Relaxed structures from a DFT study of interstitial Co inside the layer in free-standing monolayer 2H-WSe2

They can include metastable forms and reference structures, such as a clean host or a free molecule. Learned potentials proposed many of the starting structures, and made any amorphous part.

A slab (CoSe72W36, net moment 1 μB), relaxed in HSE06:
109
Lattice="19.7233 0 0 -9.8616 17.0809 0 0 0 19" pbc="T T F"
Se 9.856 13.027 7.694
Se -7.998 16.265 7.694
Se 8 16.257 7.695
Se 0 2.09 7.783
Se -6.407 13.187 7.781
Se 6.408 13.188 7.783
Se 3.332 1.968 7.903
Se 16.393 1.968 7.903
Se -1.659 4.805 7.935
Se 1.66 4.805 7.935
Se -4.885 10.392 7.934
Se 4.886 10.393 7.935
Se 8.179 10.363 7.903
Se 11.545 10.363 7.902
Se -3.225 13.267 7.934
Se 3.226 13.267 7.935
Se -4.846 16.133 7.902
Se 4.848 16.133 7.903
Se 6.598 1.91 7.963
Se 9.862 1.902 7.979
Se 13.126 1.91 7.963
Se 8.223 4.741 7.98
Se 11.501 4.741 7.979
Se 4.947 4.765 7.96
Se 14.778 4.765 7.959
Se -3.28 7.594 7.96
Se 0.001 7.608 7.958
Se 3.281 7.594 7.96
Se 6.564 7.566 7.96
Se 9.862 7.563 7.963
Se 13.16 7.566 7.959
Se -1.627 10.428 7.957
Se 1.629 10.428 7.958
Se 0.001 13.276 7.96
Se -1.617 16.133 7.959
Se 1.618 16.133 7.959
Co 9.866 15.18 8.292
W -0.001 0.218 9.375
W -8.027 14.123 9.372
W 8.028 14.124 9.375
W 3.355 0.036 9.519
W 16.371 0.036 9.518
W 9.863 11.309 9.519
W 9.862 0.001 9.637
W 8.223 2.848 9.641
W 11.502 2.848 9.641
W -1.636 2.878 9.552
W 1.636 2.878 9.552
W 4.94 2.866 9.61
W 14.784 2.865 9.609
W -3.296 5.706 9.621
W 0 5.711 9.608
W 3.297 5.705 9.622
W 6.577 5.691 9.638
W 9.862 5.688 9.641
W 13.147 5.691 9.637
W -4.923 8.525 9.621
W -1.64 8.541 9.628
W 1.641 8.541 9.628
W 4.924 8.525 9.622
W 8.206 8.522 9.61
W 11.518 8.522 9.609
W -6.542 11.376 9.551
W -3.271 11.377 9.607
W 0 11.383 9.628
W 3.272 11.377 9.608
W 6.543 11.377 9.552
W -4.906 14.21 9.551
W -1.627 14.234 9.621
W 1.628 14.234 9.621
W 4.907 14.21 9.552
W -3.266 17.077 9.609
W 3.266 17.078 9.609
Se 9.863 13.328 10.983
Se -8.255 16.108 10.983
Se 8.256 16.109 10.986
Se 0 1.914 11.221
Se 3.27 1.883 11.221
Se 16.454 1.883 11.221
Se 8.221 10.459 11.222
Se 11.504 10.459 11.221
Se -6.559 13.275 11.22
Se 6.56 13.276 11.221
Se -4.95 16.121 11.221
Se 4.952 16.122 11.221
Se 6.565 1.89 11.283
Se 9.862 1.896 11.306
Se 13.16 1.891 11.282
Se -1.643 4.737 11.257
Se 1.643 4.737 11.257
Se 4.927 4.742 11.292
Se 8.218 4.744 11.306
Se 11.507 4.744 11.306
Se 14.797 4.742 11.291
Se -3.284 7.592 11.291
Se 0 7.588 11.289
Se 3.285 7.592 11.292
Se 6.574 7.595 11.292
Se 9.862 7.602 11.283
Se 13.151 7.595 11.291
Se -4.936 10.442 11.256
Se -1.646 10.439 11.289
Se 1.646 10.439 11.289
Se 4.937 10.441 11.257
Se -3.293 13.287 11.256
Se 0 13.281 11.291
Se 3.294 13.287 11.257
Se -1.646 16.127 11.291
Se 1.647 16.128 11.291

A slab (CoSe72W36, net moment 1 μB), relaxed in HSE06:
109
Lattice="19.7233 0 0 -9.8616 17.0809 0 0 0 19" pbc="T T F"
Se 9.862 13.031 7.695
Se -7.997 16.262 7.695
Se 7.998 16.262 7.695
Se 0.001 2.093 7.782
Se -6.407 13.191 7.782
Se 6.408 13.19 7.782
Se 3.332 1.97 7.903
Se 16.393 1.97 7.903
Se -1.659 4.808 7.935
Se 1.661 4.808 7.935
Se -4.885 10.395 7.935
Se 4.887 10.395 7.935
Se 8.179 10.366 7.903
Se 11.546 10.366 7.903
Se -3.225 13.27 7.935
Se 3.227 13.27 7.935
Se -4.846 16.136 7.903
Se 4.848 16.136 7.903
Se 6.598 1.913 7.963
Se 9.862 1.905 7.979
Se 13.126 1.913 7.963
Se 8.223 4.744 7.979
Se 11.501 4.744 7.979
Se 4.947 4.768 7.959
Se 14.778 4.768 7.959
Se -3.28 7.597 7.96
Se 0.001 7.611 7.957
Se 3.281 7.597 7.96
Se 6.564 7.569 7.959
Se 9.862 7.566 7.963
Se 13.16 7.569 7.959
Se -1.627 10.431 7.957
Se 1.629 10.431 7.957
Se 0.001 13.279 7.96
Se -1.617 16.136 7.959
Se 1.618 16.136 7.959
Co 9.862 15.184 8.293
W 0.001 0.222 9.375
W -8.027 14.126 9.375
W 8.028 14.125 9.375
W 3.354 0.039 9.519
W 16.371 0.04 9.519
W 9.863 11.313 9.519
W 6.597 -0.001 9.609
W 9.862 0.004 9.637
W 13.128 -0.001 9.609
W -1.635 2.881 9.552
W 1.637 2.881 9.552
W 4.94 2.868 9.609
W 8.223 2.851 9.641
W 11.502 2.851 9.641
W 14.784 2.868 9.609
W -3.295 5.708 9.621
W 0.001 5.714 9.608
W 3.297 5.708 9.621
W 6.577 5.694 9.637
W 9.862 5.691 9.641
W 13.147 5.694 9.637
W -4.923 8.528 9.621
W -1.64 8.544 9.627
W 1.641 8.544 9.627
W 4.925 8.528 9.621
W 8.206 8.525 9.609
W 11.519 8.525 9.609
W -6.542 11.379 9.552
W -3.271 11.38 9.608
W 0.001 11.385 9.627
W 3.272 11.38 9.607
W 6.543 11.379 9.552
W -4.906 14.213 9.552
W -1.627 14.237 9.621
W 1.629 14.237 9.621
W 4.907 14.213 9.552
Se 9.862 13.33 10.985
Se -8.255 16.112 10.985
Se 8.257 16.112 10.985
Se 0.001 1.917 11.221
Se 3.27 1.886 11.221
Se 16.455 1.886 11.221
Se 8.221 10.462 11.221
Se 11.504 10.462 11.222
Se -6.558 13.278 11.221
Se 6.56 13.278 11.221
Se -4.95 16.125 11.221
Se 4.952 16.125 11.221
Se 6.565 1.893 11.282
Se 9.862 1.898 11.305
Se 13.16 1.893 11.282
Se -1.642 4.74 11.257
Se 1.644 4.74 11.257
Se 4.927 4.745 11.291
Se 8.218 4.747 11.305
Se 11.507 4.747 11.305
Se 14.798 4.745 11.291
Se -3.284 7.595 11.291
Se 0.001 7.59 11.288
Se 3.285 7.595 11.291
Se 6.574 7.597 11.291
Se 9.862 7.605 11.282
Se 13.151 7.597 11.291
Se -4.935 10.444 11.257
Se -1.645 10.441 11.288
Se 1.647 10.441 11.288
Se 4.937 10.444 11.257
Se -3.293 13.289 11.257
Se 0.001 13.284 11.291
Se 3.294 13.289 11.257
Se -1.646 16.13 11.291
Se 1.648 16.13 11.291

A slab (CoSe72W36, charge +2, net moment 1 μB), relaxed in rev-vdW-DF2:
109
Lattice="19.8263 0 0 -9.9132 17.1701 0 0 0 19" pbc="T T F"
Se 0 2.138 7.675
Se -6.481 13.267 7.74
Se 6.482 13.267 7.74
Se 3.32 1.942 7.821
Se 6.62 1.911 7.845
Se 9.914 1.91 7.845
Se 13.207 1.911 7.845
Se 16.507 1.942 7.821
Se -1.675 4.839 7.832
Se 1.676 4.839 7.831
Se 4.97 4.783 7.839
Se 8.266 4.766 7.846
Se 11.561 4.765 7.846
Se 14.857 4.783 7.839
Se -3.303 7.647 7.841
Se 3.304 7.647 7.841
Se 6.608 7.619 7.848
Se 13.219 7.619 7.848
Se 0 7.658 7.841
Se -1.646 10.497 7.848
Se 1.647 10.497 7.848
Se 0 13.352 7.845
Se -4.929 16.208 7.833
Se -1.641 16.219 7.844
Se 1.641 16.219 7.843
Se 4.929 16.208 7.833
Se -8.242 16.259 7.802
Se 8.243 16.259 7.802
Se 9.913 7.615 7.856
Se -4.937 10.461 7.857
Se 4.938 10.461 7.857
Se 8.249 10.466 7.857
Se 11.579 10.465 7.858
Se 9.914 13.318 7.88
Se -3.269 13.35 7.854
Se 3.27 13.35 7.854
Co 9.914 15.318 9.268
W 0.001 0.435 9.433
W 3.342 0.026 9.49
W 9.914 0.006 9.533
W 16.485 0.027 9.49
W -1.646 2.913 9.496
W 1.647 2.913 9.496
W 4.959 2.875 9.519
W 8.266 2.862 9.531
W 11.561 2.862 9.531
W 14.868 2.875 9.519
W 6.616 5.717 9.533
W 9.914 5.711 9.535
W 13.211 5.717 9.533
W 0.001 5.755 9.519
W 3.324 5.751 9.525
W 16.503 5.75 9.525
W -1.652 8.594 9.533
W 1.653 8.594 9.533
W 4.952 8.563 9.537
W 8.253 8.565 9.538
W 11.574 8.565 9.538
W 14.875 8.563 9.537
W -6.586 11.433 9.538
W -3.291 11.439 9.536
W 0 11.45 9.536
W 3.292 11.44 9.536
W 6.587 11.434 9.538
W 9.914 11.385 9.547
W -7.959 14.094 9.527
W 7.96 14.095 9.526
W -4.949 14.289 9.525
W -1.631 14.316 9.533
W 1.632 14.316 9.533
W 4.95 14.289 9.526
W -3.296 17.167 9.525
W 3.296 17.166 9.525
Se -8.303 16.21 11.059
Se 8.305 16.211 11.059
Se 3.295 1.921 11.184
Se 6.608 1.91 11.205
Se 9.914 1.91 11.219
Se 13.219 1.91 11.205
Se 16.532 1.921 11.184
Se -1.667 4.81 11.196
Se 1.668 4.81 11.196
Se 4.961 4.771 11.213
Se 8.263 4.761 11.22
Se 11.564 4.761 11.22
Se 14.866 4.771 11.213
Se -3.299 7.636 11.223
Se 0 7.643 11.216
Se 3.299 7.636 11.223
Se 6.606 7.614 11.225
Se 9.913 7.613 11.219
Se 13.221 7.614 11.225
Se -4.935 10.462 11.219
Se -1.646 10.494 11.223
Se 1.647 10.494 11.223
Se 4.936 10.462 11.218
Se 8.248 10.462 11.224
Se 11.58 10.462 11.225
Se 9.913 13.32 11.155
Se -3.275 13.357 11.21
Se 0 13.354 11.225
Se 3.276 13.357 11.21
Se -4.958 16.22 11.196
Se -1.648 16.223 11.218
Se 1.648 16.223 11.218
Se 4.959 16.22 11.197
Se 0 2.069 11.275
Se -6.487 13.281 11.325
Se 6.488 13.281 11.325

A slab (CoSe72W36, charge +1), relaxed in rev-vdW-DF2:
109
Lattice="19.8263 0 0 -9.9132 17.1701 0 0 0 19" pbc="T T F"
Se 0.001 2.089 7.716
Se -6.457 13.268 7.718
Se 6.454 13.265 7.716
Se 3.321 1.944 7.829
Se 6.62 1.915 7.848
Se 9.914 1.912 7.848
Se 13.207 1.915 7.848
Se 16.507 1.944 7.828
Se -1.668 4.818 7.844
Se 1.669 4.819 7.844
Se 4.966 4.783 7.843
Se 8.264 4.769 7.848
Se 11.563 4.769 7.848
Se 14.862 4.783 7.843
Se -3.298 7.637 7.845
Se 0 7.645 7.848
Se 3.298 7.636 7.845
Se 6.603 7.618 7.843
Se 9.913 7.619 7.848
Se 13.224 7.618 7.844
Se -4.925 10.457 7.845
Se -1.642 10.488 7.848
Se 1.642 10.488 7.848
Se 4.924 10.455 7.844
Se 8.239 10.462 7.829
Se 11.588 10.462 7.829
Se -3.256 13.347 7.845
Se 0 13.348 7.845
Se 3.255 13.346 7.844
Se 9.911 13.281 7.76
Se -4.917 16.214 7.829
Se -1.637 16.219 7.844
Se 1.638 16.219 7.843
Se 4.918 16.213 7.828
Se -8.197 16.258 7.759
Se 8.198 16.254 7.759
Co 9.916 15.262 9.051
W 3.352 0.027 9.493
W 9.914 0.007 9.533
W 16.476 0.028 9.491
W 0.003 0.351 9.459
W -1.646 2.896 9.509
W 1.647 2.897 9.509
W 4.962 2.878 9.524
W 8.267 2.865 9.532
W 11.561 2.865 9.532
W 14.866 2.878 9.524
W 0 5.744 9.529
W 3.32 5.742 9.532
W 6.614 5.722 9.533
W 9.914 5.718 9.532
W 13.213 5.721 9.533
W 16.507 5.742 9.531
W -1.65 8.588 9.536
W 1.65 8.588 9.536
W 4.949 8.564 9.532
W 8.251 8.574 9.524
W 11.576 8.574 9.524
W 14.878 8.565 9.532
W -6.579 11.436 9.511
W -3.288 11.439 9.53
W 0 11.446 9.536
W 3.288 11.438 9.529
W 6.577 11.435 9.509
W 9.915 11.393 9.493
W -7.958 14.135 9.465
W 7.959 14.133 9.46
W -4.932 14.29 9.511
W -1.63 14.314 9.532
W 1.629 14.313 9.531
W 4.931 14.288 9.509
W -3.288 17.168 9.524
W 3.29 17.168 9.524
Se 8.281 16.206 11.046
Se 9.913 13.372 11.051
Se -8.276 16.209 11.051
Se 3.306 1.915 11.19
Se 6.611 1.91 11.207
Se 9.914 1.912 11.218
Se 13.217 1.91 11.206
Se 16.522 1.914 11.189
Se -1.665 4.796 11.205
Se 1.665 4.796 11.205
Se 4.963 4.774 11.217
Se 8.264 4.769 11.218
Se 11.563 4.769 11.218
Se 14.864 4.773 11.217
Se -3.301 7.635 11.223
Se 0 7.638 11.221
Se 3.301 7.635 11.223
Se 6.61 7.625 11.217
Se 9.913 7.63 11.207
Se 13.217 7.625 11.217
Se -4.942 10.471 11.206
Se -1.648 10.492 11.221
Se 1.648 10.492 11.221
Se 4.941 10.47 11.205
Se 8.256 10.49 11.19
Se 11.57 10.489 11.191
Se -3.277 13.355 11.206
Se 0 13.351 11.223
Se 3.277 13.354 11.205
Se -4.95 16.216 11.191
Se -1.646 16.221 11.217
Se 1.647 16.221 11.217
Se 4.952 16.215 11.189
Se 0.001 2.028 11.28
Se -6.506 13.296 11.284
Se 6.506 13.296 11.28

A slab (CoSe72W36, net moment 1 μB), relaxed in rev-vdW-DF2:
109
Lattice="19.8263 0 0 -9.9132 17.1701 0 0 0 19" pbc="T T F"
Se 0.162 2 7.709
Se 16.342 2.116 7.67
Se 8.351 15.957 7.671
Se -1.641 4.934 7.803
Se -8.113 16.143 7.803
Se 4.807 16.13 7.787
Se 3.369 1.909 7.902
Se 6.629 1.909 7.945
Se 9.89 1.909 7.942
Se 13.145 1.903 7.893
Se 1.685 4.825 7.902
Se 4.975 4.78 7.945
Se 11.545 4.782 7.949
Se 14.828 4.839 7.904
Se 3.316 7.648 7.945
Se -3.318 7.681 7.93
Se 0.014 7.683 7.926
Se -4.952 10.495 7.949
Se -1.655 10.506 7.945
Se 1.643 10.494 7.944
Se 4.946 10.472 7.942
Se 8.262 10.47 7.949
Se -6.572 13.318 7.93
Se -3.294 13.346 7.945
Se -0.017 13.345 7.942
Se 3.261 13.313 7.923
Se 6.569 13.294 7.893
Se 9.953 13.284 7.904
Se -4.904 16.202 7.926
Se -1.656 16.208 7.944
Se 1.595 16.2 7.923
Se 8.261 4.775 7.961
Se 6.613 7.629 7.961
Se 9.91 7.629 7.964
Se 13.203 7.65 7.95
Se 11.574 10.471 7.95
Co 18.074 0.897 8.418
W -1.611 3.059 9.434
W -9.722 17.107 9.434
W 6.415 17.058 9.42
W 1.693 2.885 9.542
W 14.81 2.89 9.535
W 8.256 14.242 9.535
W 6.622 0.001 9.627
W 9.896 0.001 9.624
W 4.975 2.863 9.616
W 8.261 2.864 9.638
W 11.547 2.858 9.614
W -3.296 5.747 9.574
W 3.314 5.738 9.616
W 6.611 5.725 9.642
W 9.909 5.725 9.644
W 13.206 5.741 9.623
W -0.004 5.758 9.577
W -1.65 8.6 9.619
W 1.659 8.596 9.627
W 4.958 8.584 9.638
W 8.26 8.581 9.644
W 11.563 8.584 9.646
W 14.861 8.596 9.631
W -3.303 11.447 9.635
W -0.005 11.447 9.632
W 3.296 11.431 9.624
W 6.596 11.433 9.614
W 9.923 11.428 9.623
W 13.222 11.434 9.631
W -8.236 14.304 9.574
W -4.943 14.303 9.619
W -1.654 14.304 9.632
W 1.634 14.298 9.614
W 4.923 14.299 9.569
W -6.581 17.149 9.577
W 3.279 17.146 9.569
Se -0.015 1.899 11.1
Se 16.554 1.886 11.052
Se 8.258 16.255 11.053
Se 3.288 1.905 11.256
Se 6.606 1.907 11.314
Se 9.916 1.905 11.313
Se 13.234 1.895 11.254
Se -1.65 4.794 11.274
Se 1.642 4.757 11.256
Se 4.948 4.765 11.307
Se 8.259 4.768 11.326
Se 11.571 4.76 11.309
Se 14.884 4.753 11.257
Se -3.304 7.625 11.289
Se 0.002 7.631 11.293
Se 3.302 7.629 11.314
Se 6.606 7.631 11.326
Se 9.911 7.63 11.33
Se 13.22 7.63 11.322
Se -4.954 10.494 11.319
Se -1.653 10.491 11.315
Se 1.649 10.494 11.315
Se 4.955 10.497 11.313
Se 8.256 10.503 11.309
Se 11.566 10.496 11.321
Se -6.613 13.358 11.288
Se -3.307 13.355 11.315
Se -0.001 13.354 11.313
Se 3.303 13.352 11.285
Se 6.606 13.375 11.254
Se 9.906 13.375 11.257
Se -8.239 16.206 11.273
Se -4.956 16.218 11.293
Se -1.653 16.213 11.315
Se 1.649 16.216 11.285
Se 4.918 16.194 11.282

A slab (CoSe72W36, charge -1), relaxed in rev-vdW-DF2:
109
Lattice="19.8263 0 0 -9.9132 17.1701 0 0 0 19" pbc="T T F"
Se 9.913 13.183 7.701
Se -8.108 16.305 7.699
Se 8.108 16.304 7.7
Se 0 2.079 7.795
Se -6.461 13.271 7.795
Se 6.461 13.271 7.795
Se 6.62 1.916 7.927
Se 9.913 1.911 7.937
Se 13.206 1.916 7.927
Se 3.323 1.96 7.893
Se 16.503 1.959 7.892
Se -1.663 4.825 7.914
Se 1.663 4.825 7.914
Se 4.963 4.787 7.926
Se 8.262 4.77 7.937
Se 11.564 4.77 7.937
Se 14.863 4.787 7.926
Se -3.296 7.638 7.929
Se 0 7.649 7.93
Se 3.296 7.638 7.929
Se 6.598 7.619 7.926
Se 9.913 7.62 7.927
Se 13.228 7.619 7.926
Se -4.915 10.458 7.914
Se -1.638 10.487 7.93
Se 1.638 10.487 7.93
Se 4.915 10.458 7.914
Se 8.227 10.454 7.893
Se 11.599 10.454 7.892
Se -3.252 13.339 7.914
Se 0 13.346 7.929
Se 3.252 13.339 7.914
Se -4.904 16.209 7.893
Se -1.635 16.216 7.926
Se 1.635 16.216 7.926
Se 4.904 16.209 7.893
Co 9.914 15.267 8.681
W 3.345 0.025 9.534
W 16.482 0.025 9.534
W 0 0.234 9.453
W 9.914 11.402 9.534
W -8.059 14.194 9.452
W 8.059 14.194 9.452
W 9.913 0.002 9.616
W -1.642 2.905 9.568
W 1.641 2.906 9.568
W 4.961 2.879 9.598
W 8.263 2.865 9.616
W 11.564 2.865 9.616
W 14.866 2.879 9.598
W -3.311 5.74 9.61
W 0 5.746 9.605
W 3.311 5.74 9.61
W 6.609 5.725 9.616
W 9.913 5.723 9.616
W 13.217 5.725 9.616
W -4.947 8.573 9.61
W -1.648 8.589 9.618
W 1.648 8.589 9.618
W 4.947 8.574 9.611
W 8.249 8.576 9.598
W 11.577 8.576 9.598
W -6.567 11.437 9.568
W -3.286 11.438 9.605
W 0 11.444 9.618
W 3.286 11.438 9.605
W 6.567 11.437 9.568
W -4.925 14.28 9.568
W -1.636 14.308 9.611
W 1.636 14.309 9.611
W 4.925 14.28 9.568
W -3.289 17.167 9.598
W 3.289 17.167 9.598
Se 9.913 13.381 11.087
Se -8.281 16.206 11.087
Se 8.282 16.206 11.087
Se 3.291 1.899 11.243
Se 16.535 1.899 11.243
Se 8.264 10.512 11.243
Se 11.562 10.511 11.243
Se -4.972 16.212 11.244
Se 4.973 16.212 11.243
Se 6.6 1.905 11.284
Se 9.913 1.91 11.298
Se 13.226 1.905 11.283
Se 0 1.968 11.292
Se -1.656 4.781 11.279
Se 1.656 4.781 11.279
Se 4.955 4.77 11.294
Se 8.261 4.771 11.298
Se 11.565 4.771 11.298
Se 14.871 4.77 11.293
Se -3.301 7.635 11.3
Se 0 7.635 11.301
Se 3.301 7.635 11.3
Se 6.609 7.635 11.294
Se 9.913 7.643 11.283
Se 13.217 7.635 11.293
Se -4.95 10.487 11.279
Se -1.651 10.494 11.301
Se 1.65 10.494 11.301
Se 4.95 10.487 11.279
Se -6.558 13.327 11.292
Se 6.558 13.327 11.292
Se -3.294 13.354 11.279
Se 0 13.353 11.3
Se 3.294 13.355 11.279
Se -1.654 16.217 11.294
Se 1.654 16.217 11.294
